Relaxed point defects in Pd30Zn4As (Amm2)

Each is one defect in a periodic cell, named by the atoms that it adds and removes. Nearby atoms may have rearranged, and its site needn't be the most stable one. Unless it was free, the lattice is the bulk crystal's, which may come from another functional.

One interstitial H atom (As3HPd90Zn12, net moment 7 μB), relaxed in r2SCAN with the lattice free:
106
Lattice="0 -11.6199 -0.0004 0 17.4297 -4.3511 31.046 0 0" pbc="T T T"
Pd 8.923 5.808 -4.269
Pd 22.123 5.808 -4.269
Pd 13.294 7.745 -4.259
Pd 17.752 7.745 -4.259
Pd 8.923 9.681 -4.269
Pd 22.122 9.681 -4.269
Pd 13.294 11.618 -4.259
Pd 17.751 11.618 -4.259
Pd 8.923 13.555 -4.27
Pd 22.122 13.555 -4.27
Pd 13.294 15.491 -4.259
Pd 17.751 15.491 -4.259
Pd 4.574 7.745 -4.217
Pd 26.471 7.745 -4.217
Pd 4.58 11.617 -4.224
Pd 26.465 11.617 -4.224
Pd 4.579 15.491 -4.221
Pd 26.467 15.491 -4.221
H 0 8.007 -3.649
Pd 1.845 3.871 -3.379
Pd 10.619 3.871 -3.425
Pd 20.426 3.871 -3.425
Pd 29.2 3.871 -3.379
Pd 6.298 5.81 -3.397
Pd 15.523 5.808 -3.416
Pd 24.747 5.81 -3.397
Pd 1.813 7.744 -3.377
Pd 10.618 7.745 -3.425
Pd 20.427 7.745 -3.425
Pd 29.232 7.744 -3.377
Pd 6.3 9.68 -3.398
Pd 15.523 9.681 -3.415
Pd 24.745 9.68 -3.398
Pd 1.853 11.614 -3.384
Pd 10.619 11.618 -3.425
Pd 20.426 11.618 -3.425
Pd 29.192 11.614 -3.384
Pd 6.303 13.554 -3.399
Pd 15.523 13.555 -3.415
Pd 24.742 13.554 -3.399
Pd 8.038 -0.002 -2.506
Pd 23.007 -0.002 -2.506
Pd 3.774 1.933 -2.459
Pd 12.353 1.935 -2.55
Pd 18.692 1.935 -2.55
Pd 27.271 1.933 -2.459
Pd 8.038 3.872 -2.506
Pd 23.008 3.872 -2.506
Pd 3.763 5.811 -2.462
Pd 12.353 5.808 -2.55
Pd 18.692 5.808 -2.55
Pd 27.282 5.811 -2.462
Pd 8.038 7.745 -2.505
Pd 23.007 7.745 -2.505
Pd 3.766 9.68 -2.462
Pd 12.353 9.682 -2.549
Pd 18.692 9.682 -2.549
Pd 27.279 9.68 -2.462
Pd 14.143 -3.875 -1.694
Pd 16.902 -3.875 -1.694
Pd 1.239 -1.924 -1.659
Zn 9.778 -1.938 -1.672
Zn 21.267 -1.938 -1.672
Pd 29.806 -1.924 -1.659
Pd 14.143 -0.002 -1.694
Pd 16.902 -0.002 -1.694
Pd 1.239 1.925 -1.7
Zn 9.778 1.935 -1.672
Zn 21.268 1.935 -1.672
Pd 29.806 1.925 -1.7
Pd 14.143 3.871 -1.693
Pd 16.902 3.871 -1.693
Pd 1.239 5.798 -1.664
Zn 9.778 5.808 -1.672
Zn 21.267 5.808 -1.672
Pd 29.806 5.798 -1.664
Zn 5.433 -3.875 -1.626
Zn 25.612 -3.875 -1.626
Zn 5.436 -0.002 -1.628
Zn 25.61 -0.002 -1.628
Zn 5.436 3.871 -1.628
Zn 25.61 3.871 -1.628
As 15.523 -5.812 -0.855
As 15.523 -1.938 -0.855
As 15.523 1.935 -0.854
Pd 11.487 -7.749 -0.82
Pd 19.558 -7.749 -0.82
Pd 7.163 -5.812 -0.805
Pd 23.882 -5.812 -0.805
Pd 11.488 -3.875 -0.82
Pd 19.558 -3.875 -0.82
Pd 7.162 -1.937 -0.805
Pd 23.884 -1.937 -0.805
Pd 11.487 -0.002 -0.82
Pd 19.558 -0.002 -0.82
Pd 7.164 1.935 -0.805
Pd 23.881 1.935 -0.805
Pd 2.851 -7.752 -0.717
Pd 28.195 -7.752 -0.717
Pd 2.845 -3.875 -0.71
Pd 28.2 -3.875 -0.71
Pd 2.852 -0.001 -0.712
Pd 28.193 -0.001 -0.712
Pd 0 -7.744 -0.009
Pd 0 -3.879 -0.009
Pd 0 -0.016 -0.001
